Relaxed structures from a DFT study of these cases:
- tetraisopropoxohafnium adsorbed on amorphous Si3N4 with 4.3 NH2 and 4.3 NH per nm²
- the reaction N-H* + Hf(OiPr)4 → N-Hf(OiPr)3* + iPrOH (Hf(OiPr)4 = tetraisopropoxohafnium) on amorphous Si3N4 with 4.3 NH2 and 4.3 NH per nm²

They can include metastable forms and reference structures, such as a clean host or a free molecule. Learned potentials proposed many of the starting structures, and made any amorphous part.

A slab (C12H84HfN92O4Si62), relaxed in r2SCAN+rVV10 with the first 78 atoms held:
255
Lattice="14.8504 0 0 -0.2059 15.6823 0 0 0 32.5" pbc="T T F"
H 13.02 4.703 6
H 5.492 12.544 6
H 11.577 2.737 6.169
H 2.224 5.796 6.18
H 4.048 10.578 6.169
H 9.546 13.637 6.18
H 4.895 0.087 6.398
H 6.408 2.757 6.418
H 12.217 7.928 6.398
H 13.73 10.598 6.418
H 0.223 4.558 6.589
H 7.545 12.399 6.589
H 4.157 3.87 6.727
H 11.479 11.711 6.727
H 0.017 7.137 6.786
H 7.34 14.978 6.786
Si 12.192 3.86 6.898
Si 4.664 11.701 6.898
H 9.923 7.277 7.009
H 2.395 15.118 7.009
H 13.265 0.943 7.178
H 5.736 8.784 7.178
N 12.342 7.451 7.282
N 4.814 15.292 7.282
H 1.965 1.413 7.474
N 8.97 2.868 7.483
N 0.587 4.529 7.536
Si 2.178 5.07 7.478
H 9.287 9.254 7.474
N 1.441 10.709 7.483
N 7.909 12.37 7.536
Si 9.501 12.911 7.478
N 3.631 4.099 7.553
H 8.647 6.42 7.608
H 5.314 6.986 7.606
N 10.953 11.94 7.553
H 1.118 14.262 7.608
H 12.636 14.827 7.606
Si 7.124 2.7 7.714
N 10.98 4.927 7.706
Si 14.446 10.541 7.714
N 3.452 12.768 7.706
N 5.484 6.014 7.828
N 12.807 13.855 7.828
Si 10.975 6.671 7.867
Si 13.918 7.426 7.882
Si 3.447 14.512 7.867
Si 6.389 15.267 7.882
N 8.33 5.551 8.019
N 0.802 13.392 8.019
N 13.073 3.293 8.276
N 5.545 11.134 8.276
N 2.119 1.667 8.433
Si 9.514 4.366 8.401
N 9.441 9.508 8.433
Si 1.986 12.207 8.401
N 6.909 1.189 8.522
Si 13.011 1.568 8.501
N 14.232 9.03 8.522
Si 5.483 9.41 8.501
Si 4.238 5.205 8.708
Si 11.56 13.046 8.708
Si 14.318 4.451 8.774
Si 6.811 5.541 8.783
N 2.79 6.118 8.84
Si 6.79 12.292 8.774
Si 14.133 13.382 8.783
N 10.112 13.959 8.84
Si 9.845 1.893 8.914
N 6.641 3.792 8.904
Si 2.317 9.734 8.914
N 13.964 11.633 8.904
N 11.346 1.037 8.985
N 3.818 8.878 8.985
N 14.023 6.166 9.137
N 6.495 14.007 9.137
N 10.729 7.092 9.543
N 3.201 14.934 9.543
Si 3.136 1.029 9.63
N 14.391 1.175 9.553
Si 0.963 2.198 9.615
Si 10.449 8.858 9.642
N 6.867 9.002 9.563
Si 8.274 10.037 9.6
N 9.843 3.392 9.782
Si 2.9 7.546 9.834
N 2.321 11.232 9.785
Si 10.226 15.389 9.833
N 9.027 0.71 9.894
N 1.501 8.553 9.896
N 4.618 1.694 10
Si 5.544 3.102 10.042
N 0.452 3.796 9.997
N 11.92 9.539 10.049
Si 12.871 10.933 10.042
N 7.757 11.631 10.002
Si 7.38 1.084 10.215
Si 14.701 8.924 10.219
N 4.693 4.555 10.343
N 6.496 6.384 10.33
N 12.002 12.374 10.338
N 13.733 14.245 10.303
N 2.145 1.868 10.811
Si 13.796 6.335 10.826
N 9.438 9.701 10.802
Si 6.273 14.184 10.826
Si 14.516 0.043 10.894
Si 7.075 7.867 10.926
N 6.782 2.477 11.099
Si 11.007 6.268 11.119
N 14.112 10.321 11.095
Si 3.49 14.101 11.104
N 6.352 0.111 11.249
N 13.679 7.945 11.238
N 12.508 5.322 11.303
N 4.984 13.167 11.291
Si 10.164 3.42 11.438
Si 2.621 11.254 11.445
N 10.845 15.213 11.447
Si 5.744 5.379 11.51
N 3.521 7.37 11.454
Si 13.045 13.221 11.494
Si 4.926 1.019 11.613
Si 0.702 4.34 11.624
N 0.396 5.976 11.595
Si 12.26 8.839 11.646
Si 8.027 12.19 11.618
N 7.712 13.82 11.605
N 0.901 15.15 11.609
N 11.686 2.637 11.764
N 9.935 5.098 11.752
N 8.476 7.379 11.774
N 4.151 10.487 11.797
N 2.422 12.931 11.754
N 3.55 15.512 12.144
N 2.307 4.327 12.25
N 11.102 7.65 12.175
N 6.159 8.601 12.24
Si 10.04 10.509 12.186
N 9.639 12.169 12.21
N 13.696 0.766 12.253
Si 11.951 0.942 12.262
Si 2.686 2.658 12.27
Si 4.41 8.781 12.252
N 14.483 12.595 12.326
Si 12.721 3.914 12.359
N 7.16 4.747 12.374
Si 8.507 5.804 12.442
Si 5.174 11.783 12.368
Si 0.981 13.623 12.417
N 9.083 2.67 12.531
Si 7.439 3.071 12.544
Si 3.113 5.92 12.541
H 0.538 6.473 12.468
N 1.542 10.516 12.549
Si 10.443 13.771 12.524
H 7.891 14.307 12.48
N 4.337 2.338 12.587
N 14.389 3.462 12.575
N 11.683 10.189 12.618
Si -0.109 10.914 12.559
N 6.848 11.321 12.59
Si 2.141 0.106 12.842
N 4.768 5.681 12.895
N 12.088 13.516 12.882
H 9.455 1.978 13.17
Si 9.643 7.909 13.197
Si 7.158 9.721 13.156
H 1.924 9.799 13.154
N 1.625 1.689 13.327
Si 14.704 1.878 13.263
N 8.941 9.613 13.326
H 4.793 2.588 13.459
H 11.766 10.096 13.627
H 5.1 5.184 13.71
H 12.401 13.004 13.694
N 2.149 6.491 13.834
N 9.451 14.327 13.806
N 11.39 0.958 13.912
N 3.847 8.807 13.902
N 1.47 14.466 13.869
N 6.746 2.478 14.03
N 12.17 4.143 13.999
N 8.93 6.507 13.961
N 4.654 12.078 14.007
H 11.226 4.509 14.073
H 12.463 6.682 14.124
N 14.178 10.3 14.063
H 3.682 12.361 14.08
H 6.86 1.485 14.204
H 2.25 7.424 14.202
H 9.708 15.215 14.222
H 11.507 1.895 14.29
H 4.05 9.7 14.34
H 1.678 5.84 14.439
H 13.2 8.255 14.431
H 11.908 0.32 14.509
H 4.172 8.053 14.494
H 13.365 10.679 14.528
H 5.215 12.763 14.501
H 9.188 13.618 14.479
H 12.775 4.705 14.582
H 2.019 14.083 14.624
H 0.048 10.109 14.745
H 7.077 2.976 14.847
H 9.337 6.071 14.771
O 10.466 8.442 14.766
N 14.226 1.734 14.904
C 12.697 7.409 14.898
N 6.878 9.556 14.894
H 13.425 2.263 15.216
H 6.637 8.604 15.157
H 6.175 10.183 15.269
H 7.182 13.451 15.377
Hf 9.25 10.156 15.513
H 0.139 1.824 15.557
H 13.396 6.959 15.613
C 11.446 7.834 15.642
H 11.542 13.59 15.617
O 11.064 10.968 15.723
H 13.108 12.759 15.728
O 8.366 11.87 15.85
H 10.851 5.75 15.929
H 11.713 8.642 16.329
C 7.564 12.937 16.276
C 12.201 13.027 16.28
C 10.874 6.695 16.477
H 5.751 11.757 16.528
H 9.276 14.25 16.547
H 9.877 6.943 16.837
C 11.497 11.786 16.8
C 6.379 12.443 17.098
H 12.498 13.68 17.103
C 8.383 13.936 17.087
O 8.921 9.206 17.175
H 13.272 10.62 17.179
H 11.518 6.537 17.346
H 7.788 14.824 17.317
H 10.616 12.113 17.374
H 5.754 13.282 17.412
C 12.393 10.975 17.724
H 7.485 7.115 17.907
H 7.08 9.567 17.993
H 6.738 11.93 17.993
H 8.698 13.48 18.029
H 11.854 10.109 18.114
C 8.061 9.161 18.289
H 12.733 11.579 18.569
C 7.871 7.719 18.731
H 8.78 11.048 19.048
H 8.825 7.295 19.05
C 8.629 10.026 19.403
H 7.17 7.657 19.566
H 9.596 9.63 19.723
H 7.961 10.052 20.266

A slab (C12H84HfN92O4Si62), relaxed in r2SCAN+rVV10 with the first 78 atoms held:
255
Lattice="14.8504 0 0 -0.2059 15.6823 0 0 0 32.5" pbc="T T F"
H 13.02 4.703 6
H 5.492 12.544 6
H 11.577 2.737 6.169
H 2.224 5.796 6.18
H 4.048 10.578 6.169
H 9.546 13.637 6.18
H 4.895 0.087 6.398
H 6.408 2.757 6.418
H 12.217 7.928 6.398
H 13.73 10.598 6.418
H 0.223 4.558 6.589
H 7.545 12.399 6.589
H 4.157 3.87 6.727
H 11.479 11.711 6.727
H 0.017 7.137 6.786
H 7.34 14.978 6.786
Si 12.192 3.86 6.898
Si 4.664 11.701 6.898
H 9.923 7.277 7.009
H 2.395 15.118 7.009
H 13.265 0.943 7.178
H 5.736 8.784 7.178
N 12.342 7.451 7.282
N 4.814 15.292 7.282
H 1.965 1.413 7.474
N 8.97 2.868 7.483
N 0.587 4.529 7.536
Si 2.178 5.07 7.478
H 9.287 9.254 7.474
N 1.441 10.709 7.483
N 7.909 12.37 7.536
Si 9.501 12.911 7.478
N 3.631 4.099 7.553
H 8.647 6.42 7.608
H 5.314 6.986 7.606
N 10.953 11.94 7.553
H 1.118 14.262 7.608
H 12.636 14.827 7.606
Si 7.124 2.7 7.714
N 10.98 4.927 7.706
Si 14.446 10.541 7.714
N 3.452 12.768 7.706
N 5.484 6.014 7.828
N 12.807 13.855 7.828
Si 10.975 6.671 7.867
Si 13.918 7.426 7.882
Si 3.447 14.512 7.867
Si 6.389 15.267 7.882
N 8.33 5.551 8.019
N 0.802 13.392 8.019
N 13.073 3.293 8.276
N 5.545 11.134 8.276
N 2.119 1.667 8.433
Si 9.514 4.366 8.401
N 9.441 9.508 8.433
Si 1.986 12.207 8.401
N 6.909 1.189 8.522
Si 13.011 1.568 8.501
N 14.232 9.03 8.522
Si 5.483 9.41 8.501
Si 4.238 5.205 8.708
Si 11.56 13.046 8.708
Si 14.318 4.451 8.774
Si 6.811 5.541 8.783
N 2.79 6.118 8.84
Si 6.79 12.292 8.774
Si 14.133 13.382 8.783
N 10.112 13.959 8.84
Si 9.845 1.893 8.914
N 6.641 3.792 8.904
Si 2.317 9.734 8.914
N 13.964 11.633 8.904
N 11.346 1.037 8.985
N 3.818 8.878 8.985
N 14.023 6.166 9.137
N 6.495 14.007 9.137
N 10.729 7.092 9.543
N 3.201 14.934 9.543
N 6.864 9.012 9.547
Si 3.141 1.029 9.63
N 14.388 1.168 9.56
Si 0.965 2.195 9.619
Si 10.47 8.868 9.617
Si 8.288 10.037 9.614
N 9.855 3.396 9.792
Si 2.901 7.547 9.841
N 2.32 11.233 9.785
Si 10.223 15.388 9.838
N 9.026 0.709 9.889
N 1.499 8.553 9.888
N 4.628 1.679 9.996
Si 5.541 3.094 10.041
N 0.448 3.792 9.998
N 11.954 9.525 9.986
Si 12.865 10.94 10.036
N 7.754 11.626 10.014
Si 7.379 1.087 10.221
Si 14.706 8.926 10.214
N 4.675 4.534 10.344
N 6.415 6.387 10.302
N 11.997 12.375 10.344
N 13.74 14.227 10.317
N 2.152 1.868 10.809
Si 13.818 6.341 10.827
N 9.488 9.715 10.794
Si 6.267 14.18 10.826
Si 14.514 0.034 10.898
Si 6.977 7.871 10.87
N 6.78 2.482 11.108
Si 11.051 6.257 11.097
N 14.1 10.319 11.101
Si 3.494 14.1 11.105
N 13.688 7.951 11.249
N 6.358 0.107 11.251
N 12.526 5.322 11.274
N 4.984 13.159 11.294
Si 2.639 11.258 11.441
Si 10.184 3.414 11.453
Si 5.728 5.359 11.506
N 3.504 7.396 11.463
Si 13.04 13.212 11.513
N 10.837 15.215 11.46
Si 4.934 1.018 11.624
Si 0.716 4.345 11.623
N 0.409 5.98 11.597
N 8.428 7.324 11.589
Si 12.269 8.867 11.603
Si 8.011 12.174 11.643
N 7.699 13.805 11.613
N 0.898 15.15 11.617
N 11.711 2.666 11.83
N 9.98 5.103 11.781
N 4.163 10.494 11.797
N 2.422 12.933 11.762
N 11.092 7.677 12.127
N 3.549 15.511 12.142
N 2.321 4.335 12.236
N 6.161 8.586 12.242
Si 10.029 10.526 12.236
N 9.624 12.181 12.243
N 13.69 0.75 12.265
Si 11.941 0.954 12.279
Si 2.699 2.667 12.268
N 7.197 4.773 12.322
Si 4.411 8.79 12.26
Si 12.744 3.979 12.407
Si 8.528 5.797 12.381
Si 5.186 11.779 12.394
N 14.483 12.594 12.378
Si 0.988 13.627 12.429
N 9.081 2.634 12.504
Si 7.452 3.094 12.547
Si 3.134 5.919 12.546
H 0.566 6.459 12.481
N 1.549 10.505 12.526
Si -0.094 10.911 12.548
Si 10.423 13.777 12.541
H 7.865 14.306 12.48
N 4.332 2.316 12.6
N 14.407 3.469 12.585
N 11.669 10.189 12.568
N 6.854 11.291 12.628
Si 2.145 0.12 12.841
Si 9.488 7.99 12.777
N 4.77 5.578 12.883
N 12.071 13.501 12.9
Si 14.7 1.885 13.23
Si 7.193 9.679 13.214
H 1.93 9.849 13.195
N 1.62 1.704 13.314
H 9.502 2.121 13.271
N 8.951 9.556 13.266
H 4.847 2.711 13.38
H 12.119 10.446 13.441
H 12.399 13.015 13.723
H 5.251 5.832 13.754
N 2.158 6.525 13.817
N 9.437 14.342 13.824
N 11.348 0.934 13.916
N 9.009 6.671 13.872
N 3.898 8.81 13.922
N 1.468 14.483 13.879
N 12.308 4.525 13.982
N 14.057 10.332 14.031
N 4.655 12.094 14.017
N 6.741 2.655 14.052
H 3.732 12.507 14.091
H 11.345 4.772 14.159
H 2.37 7.445 14.178
H 14.131 9.338 14.217
H 9.554 15.275 14.193
H 4.017 9.729 14.34
H 11.633 0.112 14.437
H 11.724 1.734 14.416
H 9.736 6.241 14.44
H 6.955 1.767 14.483
H 1.856 5.878 14.53
H 4.313 8.096 14.515
H 9.07 13.676 14.485
H 5.297 12.634 14.582
H 2.03 14.109 14.63
H 6.755 3.396 14.742
H 12.682 3.982 14.75
N 14.064 1.814 14.839
H 10.936 8.792 14.854
N 6.876 9.276 14.895
H 14.368 10.832 14.854
H 13.906 0.869 15.167
H 5.908 9.274 15.193
O 5.991 6.408 15.388
H 14.677 2.268 15.507
H 4.398 5.127 15.482
H 7.402 9.886 15.516
H 9.74 10.881 15.468
H 10.072 3.317 15.801
H 11.474 10.98 15.836
C 10.648 8.971 15.907
Hf 7.832 7.175 15.97
C 10.536 10.48 16.099
C 5.025 5.72 16.17
H 3.569 7.341 16.22
O 9.432 8.349 16.171
H 8.451 2.814 16.294
O 8.657 5.468 16.456
H 11.873 7.323 16.581
H 12.71 8.883 16.562
C 9.402 3.203 16.66
H 6.351 4.071 16.672
C 11.758 8.389 16.773
C 4.116 6.697 16.911
H 11.266 5.144 17.087
H 10.31 10.707 17.145
C 5.653 4.749 17.165
H 9.838 2.469 17.342
C 9.213 4.548 17.351
H 3.378 6.155 17.509
H 4.875 4.152 17.65
H 4.717 7.321 17.573
O 7.075 7.78 17.658
H 11.526 8.526 17.832
C 10.535 5.067 17.897
H 6.205 5.295 17.933
H 8.001 10.275 17.871
H 6.224 10.26 17.957
H 8.515 4.412 18.194
H 10.405 6.058 18.333
C 7.142 10.02 18.498
H 10.935 4.395 18.66
C 7.184 8.535 18.833
H 9.322 8.389 18.963
H 7.178 10.633 19.402
H 6.316 8.298 19.47
C 8.453 8.161 19.584
H 8.458 7.091 19.804
H 8.533 8.71 20.526

A slab (H56N92Si62), relaxed in r2SCAN+rVV10 with the first 78 atoms held:
210
Lattice="14.8504 0 0 -0.2059 15.6823 0 0 0 32.5" pbc="T T F"
H 13.02 4.703 6
H 5.492 12.544 6
H 11.577 2.737 6.169
H 2.224 5.796 6.18
H 4.048 10.578 6.169
H 9.546 13.637 6.18
H 4.895 0.087 6.398
H 6.408 2.757 6.418
H 12.217 7.928 6.398
H 13.73 10.598 6.418
H 0.223 4.558 6.589
H 7.545 12.399 6.589
H 4.157 3.87 6.727
H 11.479 11.711 6.727
H 0.017 7.137 6.786
H 7.34 14.978 6.786
Si 12.192 3.86 6.898
Si 4.664 11.701 6.898
H 9.923 7.277 7.009
H 2.395 15.118 7.009
H 13.265 0.943 7.178
H 5.736 8.784 7.178
N 12.342 7.451 7.282
N 4.814 15.292 7.282
H 1.965 1.413 7.474
N 8.97 2.868 7.483
N 0.587 4.529 7.536
Si 2.178 5.07 7.478
H 9.287 9.254 7.474
N 1.441 10.709 7.483
N 7.909 12.37 7.536
Si 9.501 12.911 7.478
N 3.631 4.099 7.553
H 8.647 6.42 7.608
H 5.314 6.986 7.606
N 10.953 11.94 7.553
H 1.118 14.262 7.608
H 12.636 14.827 7.606
Si 7.124 2.7 7.714
N 10.98 4.927 7.706
Si 14.446 10.541 7.714
N 3.452 12.768 7.706
N 5.484 6.014 7.828
N 12.807 13.855 7.828
Si 10.975 6.671 7.867
Si 13.918 7.426 7.882
Si 3.447 14.512 7.867
Si 6.389 15.267 7.882
N 8.33 5.551 8.019
N 0.802 13.392 8.019
N 13.073 3.293 8.276
N 5.545 11.134 8.276
N 2.119 1.667 8.433
Si 9.514 4.366 8.401
N 9.441 9.508 8.433
Si 1.986 12.207 8.401
N 6.909 1.189 8.522
Si 13.011 1.568 8.501
N 14.232 9.03 8.522
Si 5.483 9.41 8.501
Si 4.238 5.205 8.708
Si 11.56 13.046 8.708
Si 14.318 4.451 8.774
Si 6.811 5.541 8.783
N 2.79 6.118 8.84
Si 6.79 12.292 8.774
Si 14.133 13.382 8.783
N 10.112 13.959 8.84
Si 9.845 1.893 8.914
N 6.641 3.792 8.904
Si 2.317 9.734 8.914
N 13.964 11.633 8.904
N 11.346 1.037 8.985
N 3.818 8.878 8.985
N 14.023 6.166 9.137
N 6.495 14.007 9.137
N 10.729 7.092 9.543
N 3.201 14.934 9.543
Si 3.139 1.028 9.628
N 14.389 1.169 9.56
Si 0.964 2.196 9.617
Si 10.46 8.867 9.628
N 6.86 9.01 9.559
Si 8.284 10.034 9.615
N 9.862 3.39 9.787
Si 2.905 7.546 9.839
N 2.322 11.234 9.784
Si 10.224 15.386 9.838
N 9.028 0.708 9.89
N 1.502 8.553 9.897
N 4.624 1.684 9.998
Si 5.543 3.097 10.04
N 0.45 3.793 9.997
N 11.944 9.525 9.998
Si 12.864 10.936 10.039
N 7.77 11.631 9.996
Si 7.382 1.084 10.216
Si 14.704 8.926 10.216
N 4.68 4.536 10.344
N 6.42 6.391 10.317
N 12 12.376 10.343
N 13.742 14.228 10.316
N 2.151 1.869 10.808
Si 13.801 6.344 10.824
N 9.469 9.707 10.807
Si 6.276 14.184 10.824
Si 14.515 0.033 10.896
Si 6.989 7.88 10.904
N 6.788 2.48 11.095
Si 11.024 6.256 11.099
N 14.112 10.325 11.093
Si 3.498 14.1 11.105
N 6.358 0.11 11.254
N 12.511 5.322 11.267
N 13.68 7.954 11.253
N 4.988 13.168 11.29
Si 10.188 3.414 11.449
Si 2.643 11.255 11.44
Si 5.725 5.372 11.51
N 3.529 7.373 11.457
Si 13.041 13.212 11.51
N 10.841 15.208 11.458
Si 4.93 1.016 11.614
Si 0.708 4.345 11.621
N 0.395 5.978 11.595
N 8.43 7.303 11.614
Si 12.247 8.852 11.613
Si 8.025 12.182 11.619
N 7.726 13.82 11.585
N 0.901 15.151 11.615
N 11.713 2.66 11.833
N 9.957 5.09 11.76
N 4.167 10.49 11.788
N 2.427 12.933 11.76
N 11.078 7.667 12.141
N 3.552 15.512 12.145
N 2.312 4.336 12.243
N 9.628 12.165 12.242
N 13.693 0.745 12.266
Si 11.942 0.946 12.274
Si 2.694 2.668 12.262
N 6.178 8.609 12.271
Si 4.432 8.788 12.27
Si 10.012 10.498 12.265
Si 12.741 3.983 12.397
N 7.166 4.75 12.373
Si 8.521 5.779 12.424
Si 5.196 11.778 12.371
N 14.486 12.596 12.376
Si 0.991 13.626 12.425
N 9.087 2.645 12.511
Si 7.45 3.067 12.539
Si 3.112 5.931 12.544
H 0.541 6.464 12.476
N 1.554 10.511 12.529
Si -0.09 10.913 12.542
Si 10.424 13.76 12.538
H 7.883 14.306 12.463
N 4.342 2.338 12.584
N 14.403 3.464 12.578
N 11.664 10.177 12.581
N 6.86 11.318 12.579
Si 2.145 0.119 12.838
Si 9.468 7.95 12.838
N 4.763 5.667 12.899
N 12.075 13.5 12.901
Si 14.698 1.883 13.223
H 9.498 2.063 13.231
H 1.93 9.829 13.175
N 1.623 1.704 13.316
N 8.953 9.529 13.317
Si 7.19 9.751 13.275
H 4.802 2.594 13.451
H 12.11 10.421 13.459
H 5.099 5.198 13.727
H 12.4 12.993 13.712
N 2.137 6.515 13.822
N 9.438 14.322 13.823
N 11.343 0.916 13.912
N 9.001 6.633 13.879
N 3.836 8.819 13.909
N 1.472 14.482 13.878
N 6.757 2.5 14.032
N 12.316 4.575 13.956
N 14.063 10.342 14.03
N 4.662 12.085 14.002
H 11.402 4.988 14.071
H 3.736 12.49 14.071
H 6.903 1.521 14.249
H 2.323 7.431 14.207
H 14.139 9.348 14.217
H 9.548 15.25 14.203
H 3.976 9.745 14.302
H 11.628 0.082 14.416
H 11.743 1.702 14.418
H 1.711 5.864 14.462
H 4.271 8.139 14.522
H 9.031 13.65 14.454
H 9.569 6.254 14.622
H 5.302 12.638 14.559
H 2.046 14.104 14.617
N 14.055 1.818 14.832
H 7.031 3.048 14.837
H 12.572 4.006 14.75
H 14.397 10.841 14.845
N 6.749 9.772 14.925
H 13.934 0.871 15.171
H 5.842 10.109 15.204
H 14.649 2.303 15.495
H 7.073 9.016 15.508

A slab (H56N92Si62), relaxed in r2SCAN+rVV10 with the first 78 atoms held:
210
Lattice="14.8504 0 0 -0.2059 15.6823 0 0 0 32.5" pbc="T T F"
H 13.02 4.703 6
H 5.492 12.544 6
H 11.577 2.737 6.169
H 2.224 5.796 6.18
H 4.048 10.578 6.169
H 9.546 13.637 6.18
H 4.895 0.087 6.398
H 6.408 2.757 6.418
H 12.217 7.928 6.398
H 13.73 10.598 6.418
H 0.223 4.558 6.589
H 7.545 12.399 6.589
H 4.157 3.87 6.727
H 11.479 11.711 6.727
H 0.017 7.137 6.786
H 7.34 14.978 6.786
Si 12.192 3.86 6.898
Si 4.664 11.701 6.898
H 9.923 7.277 7.009
H 2.395 15.118 7.009
H 13.265 0.943 7.179
H 5.736 8.784 7.179
N 12.342 7.451 7.282
N 4.814 15.292 7.282
H 1.965 1.413 7.474
N 8.97 2.868 7.483
N 0.587 4.529 7.536
Si 2.178 5.07 7.478
H 9.287 9.254 7.474
N 1.441 10.709 7.483
N 7.909 12.37 7.536
Si 9.501 12.911 7.478
N 3.631 4.099 7.553
H 8.647 6.42 7.608
H 5.314 6.986 7.606
N 10.953 11.94 7.553
H 1.118 14.262 7.608
H 12.636 14.827 7.606
Si 7.124 2.7 7.714
N 10.98 4.927 7.706
Si 14.446 10.541 7.714
N 3.452 12.768 7.706
N 5.484 6.014 7.828
N 12.807 13.855 7.828
Si 10.975 6.671 7.867
Si 13.918 7.426 7.882
Si 3.447 14.512 7.867
Si 6.389 15.267 7.882
N 8.33 5.551 8.019
N 0.802 13.392 8.019
N 13.073 3.293 8.275
N 5.545 11.134 8.275
N 2.119 1.667 8.433
Si 9.514 4.366 8.401
N 9.441 9.508 8.433
Si 1.986 12.207 8.401
N 6.909 1.189 8.522
Si 13.011 1.568 8.501
N 14.232 9.03 8.522
Si 5.483 9.409 8.501
Si 4.238 5.205 8.707
Si 11.56 13.046 8.707
Si 14.318 4.451 8.774
Si 6.811 5.541 8.783
N 2.79 6.118 8.839
Si 6.79 12.292 8.774
Si 14.133 13.382 8.783
N 10.112 13.959 8.839
Si 9.845 1.893 8.914
N 6.641 3.792 8.904
Si 2.317 9.735 8.914
N 13.963 11.633 8.904
N 11.346 1.037 8.985
N 3.818 8.878 8.985
N 14.023 6.166 9.137
N 6.495 14.007 9.137
N 10.729 7.092 9.543
N 3.201 14.934 9.543
Si 3.139 1.027 9.628
N 14.389 1.166 9.558
Si 0.961 2.193 9.616
Si 10.461 8.868 9.628
N 6.861 9.009 9.559
Si 8.285 10.036 9.616
N 9.854 3.392 9.786
Si 2.903 7.546 9.837
N 2.334 11.232 9.788
Si 10.225 15.387 9.838
N 9.028 0.708 9.89
N 1.5 8.55 9.891
N 4.623 1.684 9.998
Si 5.543 3.096 10.039
N 0.439 3.787 10.004
N 11.946 9.524 9.999
Si 12.865 10.937 10.04
N 7.772 11.633 9.996
Si 7.383 1.085 10.216
Si 14.705 8.925 10.216
N 4.678 4.535 10.343
N 6.42 6.386 10.316
N 12 12.376 10.344
N 13.744 14.226 10.316
N 2.15 1.868 10.806
Si 13.798 6.341 10.824
N 9.472 9.708 10.808
Si 6.271 14.185 10.823
Si 14.512 0.033 10.897
Si 6.989 7.873 10.895
N 6.79 2.484 11.093
Si 11.024 6.257 11.1
N 14.112 10.324 11.095
Si 3.495 14.101 11.101
N 6.358 0.112 11.253
N 12.51 5.322 11.272
N 13.68 7.952 11.254
N 4.98 13.166 11.269
Si 10.18 3.415 11.445
Si 5.721 5.369 11.511
N 3.519 7.37 11.457
Si 2.657 11.258 11.451
Si 13.044 13.211 11.511
N 10.842 15.212 11.458
Si 4.928 1.014 11.614
Si 0.696 4.336 11.63
N 0.388 5.97 11.598
N 8.43 7.308 11.615
Si 12.25 8.854 11.614
Si 8.029 12.184 11.62
N 7.716 13.818 11.592
N 0.897 15.154 11.619
N 11.709 2.66 11.801
N 9.956 5.093 11.762
N 4.183 10.504 11.835
N 2.425 12.936 11.76
N 11.079 7.668 12.146
N 3.548 15.514 12.141
N 2.305 4.331 12.241
N 9.632 12.174 12.243
N 13.686 0.75 12.261
Si 11.936 0.954 12.272
Si 2.694 2.665 12.258
N 6.166 8.588 12.263
Si 4.415 8.789 12.273
Si 10.015 10.507 12.261
Si 12.725 3.964 12.396
N 7.163 4.753 12.376
Si 8.519 5.782 12.426
Si 5.212 11.826 12.399
N 14.488 12.595 12.377
Si 0.991 13.627 12.427
N 9.083 2.644 12.507
Si 7.448 3.067 12.539
Si 3.102 5.924 12.536
H 0.546 6.464 12.471
N 1.557 10.491 12.515
Si -0.08 10.911 12.54
Si 10.429 13.77 12.542
H 7.858 14.306 12.47
N 4.344 2.341 12.58
N 14.393 3.465 12.607
N 11.663 10.177 12.584
N 6.874 11.305 12.579
Si 2.146 0.12 12.841
Si 9.466 7.958 12.84
N 4.753 5.662 12.9
N 12.079 13.505 12.899
Si 14.698 1.869 13.239
H 9.504 2.084 13.24
Si 7.17 9.724 13.222
H 1.968 9.906 13.233
N 1.628 1.708 13.314
N 8.945 9.543 13.316
H 12.123 10.442 13.448
H 4.797 2.589 13.453
H 5.079 5.162 13.714
H 12.41 13.023 13.722
N 2.121 6.491 13.821
N 9.463 14.338 13.832
N 11.327 0.977 13.901
N 8.996 6.64 13.879
N 3.826 8.755 13.912
N 1.473 14.483 13.88
N 6.752 2.5 14.031
N 12.189 4.415 13.974
H 11.504 5.154 14.039
N 14.069 10.347 14.03
N 4.789 12.419 13.958
H 3.875 12.832 14.071
H 6.865 1.513 14.232
H 2.228 7.422 14.195
H 14.173 9.36 14.236
H 9.527 15.284 14.174
H 11.649 1.821 14.371
H 1.691 5.829 14.445
H 4.111 7.918 14.411
H 4.228 9.537 14.42
H 8.959 13.697 14.421
H 11.608 0.186 14.469
H 9.548 6.254 14.631
H 2.037 14.107 14.627
H 12.893 4.502 14.69
N 14.1 1.73 14.849
H 7.059 3.024 14.841
N 6.527 9.66 14.832
H 14.365 10.873 14.842
H 5.037 11.842 14.751
H 13.852 0.785 15.108
H 6.406 8.713 15.171
H 14.741 2.086 15.546
H 7.124 10.143 15.494
